Relaxed structures: P63/mmc Zr3Al3C5(0001) on Fm-3m LaTe(100)

15 cells of Zr3Al3C5(0001) on 7 of LaTe(100), with [1-210] along [01-3]; the film is strained by +2.3% and −1.6% in the plane and −0.1% along its normal. The learned potential PET-MAD placed the film on the substrate, for up to three pairs of terminations. DFT then relaxed up to 6 Å on each side of the interface, with the rest of the substrate held and the rest of the film rigid, and the same atoms of each slab alone.

The interface (45 Al, 75 C, 28 La, 28 Te and 45 Zr atoms), relaxed in r2SCAN+rVV10:
221
Lattice="4.5725 9.1449 0 -13.7174 4.5725 0 0 0 38.4" pbc="T T F"
Te -9.13 4.565 6.85
Te -4.557 4.565 6.85
Te 0.015 4.565 6.85
Te -9.13 9.137 6.85
Te -4.557 9.137 6.85
Te 0.015 9.137 6.85
Te -9.13 13.71 6.85
La -6.843 2.28 7.263
La -2.271 2.28 7.263
La -11.416 6.853 7.263
La -6.843 6.853 7.263
La -2.271 6.853 7.263
La 2.302 6.853 7.263
La -6.843 11.425 7.263
La -9.137 4.566 10.183
La -4.565 4.566 10.183
La 0.008 4.566 10.183
La -9.137 9.139 10.183
La -4.565 9.139 10.183
La 0.008 9.139 10.183
La -9.137 13.711 10.183
Te -2.278 2.281 10.337
Te -11.423 6.853 10.337
Te -6.85 6.853 10.337
Te -2.278 6.853 10.337
Te 2.295 6.853 10.337
Te -6.85 11.426 10.337
Te -2.278 11.426 10.337
La -6.881 11.413 13.447
La -6.819 2.285 13.454
La -2.286 2.283 13.458
La -11.438 6.82 13.48
La -6.859 6.837 13.472
La 2.287 6.825 13.458
La -2.261 6.853 13.47
Te -9.139 4.537 13.623
Te -4.556 4.58 13.612
Te 0.006 4.551 13.616
Te -9.154 9.107 13.596
Te -4.563 9.139 13.57
Te 0.024 9.132 13.606
Te 4.557 9.122 13.6
Te -2.236 2.326 16.629
Te -11.439 6.679 16.647
Te 2.313 6.803 16.616
Te -6.988 11.294 16.601
Te -2.135 11.37 16.627
Te -6.937 6.816 16.664
Te -2.223 6.874 16.669
La -4.584 9.136 16.983
La -9.269 9.03 17.547
La 0.107 9.113 17.499
La -9.118 13.635 17.523
La 0.152 4.532 17.619
La -4.61 4.652 17.642
La -9.181 4.242 17.659
Al -2.503 2.324 19.544
Al -6.242 7.711 19.571
Al -2.78 8.018 19.605
C -4.586 8.877 19.583
Al -5.935 2.038 19.682
C -4.289 3.161 19.791
C -0.88 3.451 19.806
Al 2.351 5.726 19.8
C -11.272 8.337 19.764
C -7.977 8.617 19.781
C -1.188 9.205 19.759
C 2.074 9.51 19.811
C -9.721 11.334 19.832
Al 0.87 2.56 19.939
C -7.673 2.845 19.879
C -12.898 5.19 19.877
C -9.453 5.477 19.879
C -6.052 5.82 19.925
C 0.544 6.41 19.855
Al -7.927 10.599 19.909
Al -4.65 10.837 19.894
C -6.356 11.687 19.929
C -2.816 6.141 19.983
Al -11.121 4.434 20.08
Al -9.55 7.412 20.097
Al -7.633 4.753 20.194
Al -1.088 5.378 20.193
Al 0.539 8.331 20.244
Al 3.784 8.657 20.266
Al -4.334 5.065 20.403
Al -4.273 2.975 21.845
Al -11.305 8.357 21.844
Al -7.867 8.613 21.831
Al -4.578 8.842 21.789
Al -1.319 9.24 21.829
Al -7.621 2.748 21.878
Al -0.953 3.348 21.851
Al -12.823 5.261 21.917
Al -9.472 5.517 21.923
Al -6.119 5.954 21.929
Al 0.639 6.386 21.904
Al 2.082 9.625 21.879
Al -9.736 11.24 21.877
Al -6.363 11.629 21.903
Al -2.745 6.265 21.952
C 0.489 8.39 22.449
C 0.824 2.617 22.539
C -7.707 4.736 22.543
C -4.369 5.013 22.535
C -1.014 5.326 22.533
C -9.54 7.493 22.454
C 3.833 8.682 22.472
C -5.893 1.975 22.617
C -11.085 4.434 22.582
C 2.357 5.648 22.637
C -6.179 7.82 22.633
C -2.861 8.131 22.643
C -7.996 10.517 22.594
C -4.652 10.78 22.575
C -2.546 2.31 22.661
Zr -6.021 3.907 24.13
Zr -2.675 4.209 24.134
Zr 2.218 7.565 24.133
Zr -9.67 9.398 24.149
Zr -6.313 9.696 24.14
Zr -2.977 10.001 24.15
Zr -8.14 12.437 24.143
Zr -0.854 1.482 24.167
Zr -9.367 3.603 24.157
Zr 0.687 4.516 24.153
Zr -11.212 6.353 24.153
Zr -7.842 6.669 24.157
Zr -4.495 6.985 24.169
Zr -1.145 7.278 24.151
Zr 0.369 10.32 24.162
C -7.633 2.797 25.384
C -4.279 3.102 25.384
C -0.926 3.407 25.384
C -12.815 5.236 25.384
C -9.462 5.541 25.384
C -6.108 5.846 25.384
C -2.755 6.151 25.384
C 0.598 6.455 25.384
C -11.291 8.284 25.384
C -7.937 8.589 25.384
C -4.584 8.894 25.384
C -1.231 9.199 25.384
C 2.122 9.504 25.384
C -9.766 11.333 25.384
C -6.413 11.638 25.384
Zr -5.9 1.985 26.767
Zr -2.547 2.29 26.767
Zr 0.806 2.595 26.767
Zr -11.082 4.424 26.767
Zr -7.729 4.729 26.767
Zr -4.376 5.034 26.767
Zr -1.023 5.338 26.767
Zr 2.33 5.643 26.767
Zr -9.558 7.472 26.767
Zr -6.205 7.777 26.767
Zr -2.852 8.082 26.767
Zr 0.501 8.387 26.767
Zr 3.854 8.692 26.767
Zr -8.034 10.521 26.767
Zr -4.681 10.825 26.767
C -0.817 1.476 28.165
C -9.352 3.61 28.165
C -5.999 3.915 28.165
C -2.646 4.22 28.165
C 0.707 4.524 28.165
C -11.181 6.354 28.165
C -7.828 6.658 28.165
C -4.475 6.963 28.165
C -1.122 7.268 28.165
C 2.231 7.573 28.165
C -9.657 9.402 28.165
C -6.304 9.707 28.165
C -2.951 10.011 28.165
C 0.402 10.316 28.165
C -8.133 12.45 28.165
Zr -7.61 2.802 29.368
Zr -4.257 3.107 29.368
Zr -0.903 3.412 29.368
Zr -12.792 5.241 29.368
Zr -9.439 5.546 29.368
Zr -6.086 5.851 29.368
Zr -2.732 6.155 29.368
Zr 0.621 6.46 29.368
Zr -11.268 8.289 29.368
Zr -7.915 8.594 29.368
Zr -4.561 8.899 29.368
Zr -1.208 9.204 29.368
Zr 2.145 9.508 29.368
Zr -9.744 11.338 29.368
Zr -6.391 11.642 29.368
C -5.921 1.977 31.153
C -2.568 2.282 31.153
C 0.786 2.587 31.153
C -11.103 4.416 31.153
C -7.75 4.72 31.153
C -4.397 5.025 31.153
C -1.043 5.33 31.153
C 2.31 5.635 31.153
C -9.579 7.464 31.153
C -6.226 7.769 31.153
C -2.873 8.074 31.153
C 0.481 8.378 31.153
C 3.834 8.683 31.153
C -8.055 10.512 31.153
C -4.701 10.817 31.153
Al -0.821 1.474 31.583
Al -9.357 3.608 31.583
Al -6.003 3.913 31.583
Al -2.65 4.218 31.583
Al 0.703 4.523 31.583
Al -11.186 6.352 31.583
Al -7.832 6.656 31.583
Al -4.479 6.961 31.583
Al -1.126 7.266 31.583
Al 2.227 7.571 31.583
Al -9.661 9.4 31.583
Al -6.308 9.705 31.583
Al -2.955 10.01 31.583
Al 0.398 10.314 31.583
Al -8.137 12.448 31.583

The strained slab of P63/mmc Zr3Al3C5(0001) alone (45 Al, 75 C and 45 Zr atoms), relaxed in r2SCAN+rVV10:
165
Lattice="4.5725 9.1449 0 -13.7174 4.5725 0 0 0 25.6" pbc="T T F"
Al -5.875 1.979 6.82
Al -2.521 2.284 6.82
Al 0.832 2.589 6.82
Al -11.057 4.418 6.82
Al -7.704 4.723 6.82
Al -4.35 5.028 6.82
Al -0.997 5.332 6.82
Al 2.356 5.637 6.82
Al -9.532 7.466 6.82
Al -6.179 7.771 6.82
Al -2.826 8.076 6.82
Al 0.527 8.381 6.82
Al 3.88 8.685 6.82
Al -8.008 10.514 6.82
Al -4.655 10.819 6.82
C -7.64 2.785 7.011
C -4.287 3.09 7.011
C -0.934 3.394 7.011
C -12.822 5.224 7.011
C -9.469 5.528 7.011
C -6.116 5.833 7.011
C -2.762 6.138 7.011
C 0.591 6.443 7.011
C -11.298 8.272 7.011
C -7.945 8.577 7.011
C -4.591 8.882 7.011
C -1.239 9.187 7.011
C 2.115 9.491 7.011
C -9.774 11.32 7.011
C -6.421 11.625 7.011
Al -7.623 2.79 8.981
Al -4.27 3.095 8.981
Al -0.917 3.4 8.981
Al -12.806 5.229 8.981
Al -9.453 5.533 8.981
Al -6.099 5.838 8.981
Al -2.746 6.143 8.981
Al 0.607 6.448 8.981
Al -11.281 8.277 8.981
Al -7.928 8.582 8.981
Al -4.575 8.886 8.981
Al -1.222 9.191 8.981
Al 2.131 9.496 8.981
Al -9.757 11.325 8.981
Al -6.404 11.63 8.981
C -5.901 1.974 9.857
C -2.548 2.279 9.857
C 0.805 2.584 9.857
C -11.083 4.413 9.857
C -7.73 4.718 9.857
C -4.377 5.022 9.857
C -1.024 5.327 9.857
C 2.329 5.632 9.857
C -9.559 7.461 9.857
C -6.206 7.766 9.857
C -2.853 8.071 9.857
C 0.5 8.376 9.857
C 3.854 8.68 9.857
C -8.035 10.509 9.857
C -4.682 10.814 9.857
Zr -0.833 1.462 11.281
Zr -9.368 3.596 11.281
Zr -6.015 3.901 11.281
Zr -2.662 4.205 11.281
Zr 0.691 4.51 11.281
Zr -11.197 6.339 11.281
Zr -7.844 6.644 11.281
Zr -4.491 6.949 11.281
Zr -1.138 7.254 11.281
Zr 2.215 7.559 11.281
Zr -9.673 9.388 11.281
Zr -6.32 9.693 11.281
Zr -2.967 9.997 11.281
Zr 0.386 10.302 11.281
Zr -8.149 12.436 11.281
C -7.63 2.784 12.588
C -4.277 3.089 12.588
C -0.924 3.394 12.588
C -12.813 5.223 12.588
C -9.46 5.528 12.588
C -6.106 5.833 12.588
C -2.753 6.138 12.588
C 0.6 6.442 12.588
C -11.289 8.271 12.588
C -7.935 8.576 12.588
C -4.582 8.881 12.588
C -1.229 9.186 12.588
C 2.124 9.491 12.588
C -9.764 11.32 12.588
C -6.411 11.624 12.588
Zr -5.898 1.972 13.971
Zr -2.545 2.277 13.971
Zr 0.808 2.582 13.971
Zr -11.08 4.411 13.971
Zr -7.727 4.716 13.971
Zr -4.374 5.021 13.971
Zr -1.021 5.325 13.971
Zr 2.332 5.63 13.971
Zr -9.556 7.459 13.971
Zr -6.203 7.764 13.971
Zr -2.85 8.069 13.971
Zr 0.503 8.374 13.971
Zr 3.857 8.678 13.971
Zr -8.032 10.508 13.971
Zr -4.679 10.812 13.971
C -0.815 1.463 15.369
C -9.35 3.597 15.369
C -5.997 3.902 15.369
C -2.644 4.207 15.369
C 0.709 4.511 15.369
C -11.179 6.34 15.369
C -7.826 6.645 15.369
C -4.473 6.95 15.369
C -1.12 7.255 15.369
C 2.233 7.56 15.369
C -9.655 9.389 15.369
C -6.302 9.694 15.369
C -2.949 9.998 15.369
C 0.404 10.303 15.369
C -8.131 12.437 15.369
Zr -7.608 2.789 16.572
Zr -4.255 3.094 16.572
Zr -0.901 3.399 16.572
Zr -12.79 5.228 16.572
Zr -9.437 5.533 16.572
Zr -6.084 5.837 16.572
Zr -2.73 6.142 16.572
Zr 0.623 6.447 16.572
Zr -11.266 8.276 16.572
Zr -7.913 8.581 16.572
Zr -4.559 8.886 16.572
Zr -1.206 9.191 16.572
Zr 2.147 9.495 16.572
Zr -9.742 11.324 16.572
Zr -6.388 11.629 16.572
C -2.566 2.269 18.357
C 0.788 2.574 18.357
C -11.101 4.402 18.357
C -7.748 4.707 18.357
C -4.394 5.012 18.357
C -1.041 5.317 18.357
C 2.312 5.622 18.357
C -9.577 7.451 18.357
C -6.223 7.756 18.357
C -2.87 8.06 18.357
C 0.483 8.365 18.357
C 3.836 8.67 18.357
C -8.053 10.499 18.357
C -4.699 10.804 18.357
C -1.346 11.109 18.357
Al -0.819 1.461 18.787
Al -9.354 3.595 18.787
Al -6.001 3.9 18.787
Al -2.648 4.205 18.787
Al 0.705 4.51 18.787
Al -11.184 6.338 18.787
Al -7.83 6.643 18.787
Al -4.477 6.948 18.787
Al -1.124 7.253 18.787
Al 2.229 7.558 18.787
Al -9.659 9.387 18.787
Al -6.306 9.692 18.787
Al -2.953 9.996 18.787
Al 0.4 10.301 18.787
Al -8.135 12.435 18.787

The interface (45 Al, 75 C, 28 La, 28 Te and 45 Zr atoms), relaxed in r2SCAN+rVV10:
221
Lattice="4.5725 9.1449 0 -13.7174 4.5725 0 0 0 38.4" pbc="T T F"
Te -9.13 4.565 6.864
Te -4.557 4.565 6.864
Te 0.015 4.565 6.864
Te -9.13 9.137 6.864
Te -4.557 9.137 6.864
Te 0.015 9.137 6.864
Te -9.13 13.71 6.864
La -6.843 2.28 7.276
La -2.271 2.28 7.276
La -11.416 6.853 7.276
La -6.843 6.853 7.276
La -2.271 6.853 7.276
La 2.302 6.853 7.276
La -6.843 11.425 7.276
La -9.137 4.566 10.197
La -4.565 4.566 10.197
La 0.008 4.566 10.197
La -9.137 9.139 10.197
La -4.565 9.139 10.197
La 0.008 9.139 10.197
La -9.137 13.711 10.197
Te -2.278 2.281 10.351
Te -11.423 6.853 10.351
Te -6.85 6.853 10.351
Te -2.278 6.853 10.351
Te 2.295 6.853 10.351
Te -6.85 11.426 10.351
Te -2.278 11.426 10.351
Te -0.029 0.038 13.431
Te -9.169 9.131 13.388
Te -9.177 4.58 13.523
Te -4.611 4.571 13.515
Te -0.023 4.575 13.504
La -2.323 6.844 13.525
La 2.291 6.867 13.534
Te -4.611 9.152 13.53
La -2.329 11.439 13.533
La -2.317 2.284 13.568
La -11.463 6.864 13.589
La -6.89 6.872 13.56
Te -0.029 9.141 13.55
La -6.912 11.457 13.573
La -9.245 9.223 16.512
La -9.162 13.547 16.616
Te -6.883 2.446 16.695
Te -2.379 6.765 16.672
Te -2.38 2.147 16.775
La -0.177 4.527 16.827
La -9.188 4.642 16.8
La -4.558 4.555 16.841
Te 2.131 6.847 16.786
Te -11.516 6.901 16.806
Te -6.879 6.955 16.775
Te -6.841 11.38 16.83
La -0.29 9.129 16.9
La -4.416 9.243 16.884
Al -5.519 2.989 19.531
Al -2.15 3.309 19.512
Al -3.962 6.178 19.544
Al -0.604 6.465 19.505
Al -2.421 9.097 19.498
Al -4.295 11.859 19.504
Al -0.3 0.69 19.564
Al 1.288 3.607 19.573
Al -10.727 5.47 19.571
Al -7.298 5.793 19.574
Al 2.745 6.705 19.559
Al -9.138 8.49 19.556
Al -5.879 8.793 19.569
Al 1.039 9.465 19.603
Al -7.623 11.561 19.573
C -3.907 4.173 20.03
C -0.507 4.461 19.958
C -4.199 9.909 20.124
C -9.358 12.405 20.149
C -7.241 3.846 20.203
C -9.061 6.548 20.226
C -0.79 10.219 20.175
C -10.59 3.54 20.262
C -12.389 6.305 20.346
C -5.715 6.896 20.31
C -2.335 7.204 20.301
C 1.031 7.521 20.278
C -10.87 9.349 20.253
C -7.548 9.651 20.305
C -2.015 1.454 20.351
Zr -3.718 2.228 21.83
Zr -0.387 2.52 21.835
Zr -12.265 4.38 21.828
Zr -8.929 4.656 21.821
Zr -5.568 4.986 21.806
Zr -2.207 5.32 21.796
Zr 1.167 5.612 21.815
Zr -10.752 7.408 21.823
Zr -7.388 7.719 21.832
Zr -4.042 8.029 21.819
Zr -0.684 8.336 21.808
Zr 2.681 8.649 21.83
Zr -9.219 10.438 21.83
Zr -5.883 10.764 21.809
Zr -2.513 11.074 21.795
C -5.48 3.042 23.048
C -0.29 0.617 23.076
C -2.128 3.371 23.064
C 1.229 3.67 23.073
C -10.655 5.475 23.082
C -7.298 5.774 23.073
C -3.94 6.09 23.052
C -0.599 6.394 23.051
C 2.75 6.695 23.074
C -9.136 8.533 23.075
C -5.78 8.834 23.079
C -2.429 9.152 23.062
C 0.928 9.458 23.069
C -7.609 11.572 23.078
C -4.251 11.875 23.053
Zr -3.846 4.166 24.446
Zr -0.5 4.469 24.442
Zr -9.335 12.391 24.449
Zr -2.019 1.422 24.469
Zr -10.56 3.551 24.454
Zr -7.201 3.859 24.452
Zr -12.378 6.301 24.465
Zr -9.032 6.595 24.457
Zr -5.681 6.905 24.456
Zr -2.326 7.217 24.455
Zr 1.031 7.525 24.457
Zr -10.866 9.349 24.461
Zr -7.504 9.655 24.464
Zr -4.153 9.951 24.451
Zr -0.806 10.258 24.452
C -3.742 2.235 25.844
C -0.389 2.54 25.844
C -12.277 4.369 25.844
C -8.924 4.674 25.844
C -5.571 4.979 25.844
C -2.218 5.284 25.844
C 1.135 5.589 25.844
C -10.753 7.418 25.844
C -7.4 7.722 25.844
C -4.047 8.027 25.844
C -0.694 8.332 25.844
C 2.659 8.637 25.844
C -9.229 10.466 25.844
C -5.876 10.771 25.844
C -2.523 11.075 25.844
Zr -0.3 0.607 27.095
Zr -5.482 3.046 27.095
Zr -2.129 3.351 27.095
Zr 1.224 3.655 27.095
Zr -10.664 5.484 27.095
Zr -7.311 5.789 27.095
Zr -3.958 6.094 27.095
Zr -0.605 6.399 27.095
Zr 2.749 6.704 27.095
Zr -9.14 8.533 27.095
Zr -5.787 8.838 27.095
Zr -2.433 9.142 27.095
Zr 0.92 9.447 27.095
Zr -7.616 11.581 27.095
Zr -4.262 11.886 27.095
C -2.011 1.426 28.52
C -10.546 3.56 28.52
C -7.193 3.864 28.52
C -3.84 4.169 28.52
C -0.486 4.474 28.52
C -12.375 6.303 28.52
C -9.022 6.608 28.52
C -5.669 6.913 28.52
C -2.315 7.218 28.52
C 1.038 7.522 28.52
C -10.851 9.351 28.52
C -7.498 9.656 28.52
C -4.144 9.961 28.52
C -0.791 10.266 28.52
C -9.326 12.4 28.52
Al -3.74 2.239 29.396
Al -0.387 2.544 29.396
Al -12.275 4.373 29.396
Al -8.922 4.678 29.396
Al -5.569 4.983 29.396
Al -2.216 5.287 29.396
Al 1.137 5.592 29.396
Al -10.751 7.421 29.396
Al -7.398 7.726 29.396
Al -4.045 8.031 29.396
Al -0.692 8.336 29.396
Al 2.661 8.641 29.396
Al -9.227 10.47 29.396
Al -5.874 10.774 29.396
Al -2.521 11.079 29.396
C -3.753 2.234 31.363
C -0.4 2.539 31.363
C -12.289 4.368 31.363
C -8.935 4.672 31.363
C -5.582 4.977 31.363
C -2.229 5.282 31.363
C 1.124 5.587 31.363
C -10.764 7.416 31.363
C -7.411 7.721 31.363
C -4.058 8.026 31.363
C -0.705 8.33 31.363
C 2.648 8.635 31.363
C -9.24 10.464 31.363
C -5.887 10.769 31.363
C -2.534 11.074 31.363
Al -1.996 1.427 31.558
Al -10.531 3.561 31.558
Al -7.178 3.866 31.558
Al -3.825 4.171 31.558
Al -0.471 4.476 31.558
Al -12.36 6.305 31.558
Al -9.007 6.61 31.558
Al -5.654 6.915 31.558
Al -2.3 7.219 31.558
Al 1.053 7.524 31.558
Al -10.836 9.353 31.558
Al -7.483 9.658 31.558
Al -4.13 9.963 31.558
Al -0.776 10.268 31.558
Al -9.312 12.402 31.558

The strained slab of P63/mmc Zr3Al3C5(0001) alone (45 Al, 75 C and 45 Zr atoms), relaxed in r2SCAN+rVV10:
165
Lattice="4.5725 9.1449 0 -13.7174 4.5725 0 0 0 25.6" pbc="T T F"
Al -0.332 0.589 6.822
Al -5.514 3.027 6.822
Al -2.161 3.332 6.822
Al 1.192 3.637 6.822
Al -10.696 5.466 6.822
Al -7.343 5.771 6.822
Al -3.99 6.076 6.822
Al -0.636 6.381 6.822
Al 2.716 6.685 6.822
Al -9.172 8.514 6.822
Al -5.819 8.819 6.822
Al -2.466 9.124 6.822
Al 0.887 9.429 6.822
Al -7.648 11.563 6.822
Al -4.295 11.868 6.822
C -2.075 1.398 7.327
C -7.257 3.837 7.327
C -3.904 4.142 7.327
C -0.551 4.447 7.327
C -12.439 6.276 7.327
C -9.086 6.581 7.327
C -5.732 6.885 7.327
C -2.379 7.19 7.327
C 0.974 7.496 7.327
C -10.915 9.324 7.327
C -7.561 9.629 7.327
C -4.209 9.934 7.326
C -0.856 10.239 7.327
C -9.391 12.373 7.327
C -6.038 12.677 7.327
Zr -3.761 2.225 9.058
Zr -0.408 2.53 9.058
Zr -12.296 4.359 9.058
Zr -8.943 4.664 9.058
Zr -5.59 4.969 9.058
Zr -2.237 5.274 9.058
Zr 1.117 5.579 9.058
Zr -10.772 7.408 9.058
Zr -7.419 7.712 9.058
Zr -4.066 8.017 9.058
Zr -0.712 8.322 9.058
Zr 2.641 8.627 9.058
Zr -9.248 10.456 9.058
Zr -5.895 10.761 9.058
Zr -2.541 11.066 9.058
C -0.32 0.597 10.262
C -5.503 3.035 10.262
C -2.149 3.34 10.262
C 1.204 3.645 10.262
C -10.685 5.474 10.262
C -7.331 5.779 10.262
C -3.978 6.083 10.262
C -0.625 6.388 10.262
C 2.728 6.693 10.262
C -9.161 8.522 10.262
C -5.807 8.827 10.262
C -2.454 9.132 10.262
C 0.899 9.437 10.262
C -7.636 11.57 10.262
C -4.283 11.875 10.262
Zr -2.049 1.41 11.661
Zr -10.584 3.544 11.661
Zr -7.231 3.849 11.661
Zr -3.878 4.154 11.661
Zr -0.524 4.459 11.661
Zr -12.413 6.288 11.661
Zr -9.06 6.592 11.661
Zr -5.707 6.897 11.661
Zr -2.353 7.202 11.661
Zr 1 7.507 11.661
Zr -10.889 9.336 11.661
Zr -7.536 9.641 11.661
Zr -4.182 9.945 11.661
Zr -0.829 10.25 11.661
Zr -9.365 12.384 11.661
C -3.774 2.225 13.047
C -0.421 2.53 13.047
C -12.309 4.359 13.047
C -8.956 4.664 13.047
C -5.603 4.969 13.047
C -2.25 5.274 13.047
C 1.103 5.578 13.047
C -10.785 7.407 13.047
C -7.432 7.712 13.047
C -4.079 8.017 13.047
C -0.726 8.322 13.047
C 2.627 8.627 13.047
C -9.261 10.456 13.047
C -5.908 10.761 13.047
C -2.555 11.065 13.047
Zr -0.332 0.597 14.298
Zr -5.514 3.035 14.298
Zr -2.161 3.34 14.298
Zr 1.193 3.645 14.298
Zr -10.696 5.474 14.298
Zr -7.343 5.779 14.298
Zr -3.99 6.084 14.298
Zr -0.636 6.389 14.298
Zr 2.717 6.694 14.298
Zr -9.172 8.523 14.298
Zr -5.819 8.827 14.298
Zr -2.465 9.132 14.298
Zr 0.888 9.437 14.298
Zr -7.647 11.571 14.298
Zr -4.294 11.876 14.298
C -2.042 1.416 15.724
C -10.578 3.549 15.724
C -7.225 3.854 15.724
C -3.872 4.159 15.724
C -0.518 4.464 15.724
C -12.407 6.293 15.724
C -9.054 6.598 15.724
C -5.7 6.902 15.724
C -2.347 7.207 15.724
C 1.006 7.512 15.724
C -10.883 9.341 15.724
C -7.529 9.646 15.724
C -4.176 9.951 15.724
C -0.823 10.256 15.724
C -9.358 12.389 15.724
Al -3.772 2.229 16.6
Al -0.419 2.534 16.6
Al -12.307 4.363 16.6
Al -8.954 4.668 16.6
Al -5.601 4.972 16.6
Al -2.248 5.277 16.6
Al 1.105 5.582 16.6
Al -10.783 7.411 16.6
Al -7.43 7.716 16.6
Al -4.077 8.021 16.6
Al -0.724 8.325 16.6
Al 2.629 8.63 16.6
Al -9.259 10.459 16.6
Al -5.906 10.764 16.6
Al -2.553 11.069 16.6
C -3.785 2.224 18.566
C -0.432 2.528 18.566
C -12.321 4.357 18.566
C -8.967 4.662 18.566
C -5.614 4.967 18.566
C -2.261 5.272 18.566
C 1.092 5.577 18.566
C -10.796 7.406 18.566
C -7.443 7.711 18.566
C -4.09 8.015 18.566
C -0.737 8.32 18.566
C 2.616 8.625 18.566
C -9.272 10.454 18.566
C -5.919 10.759 18.566
C -2.566 11.064 18.566
Al -2.028 1.417 18.761
Al -10.563 3.551 18.761
Al -7.21 3.856 18.761
Al -3.857 4.161 18.761
Al -0.503 4.466 18.761
Al -12.392 6.295 18.761
Al -9.039 6.599 18.761
Al -5.686 6.904 18.761
Al -2.332 7.209 18.761
Al 1.021 7.514 18.761
Al -10.868 9.343 18.761
Al -7.515 9.648 18.761
Al -4.161 9.953 18.761
Al -0.808 10.257 18.761
Al -9.344 12.391 18.761
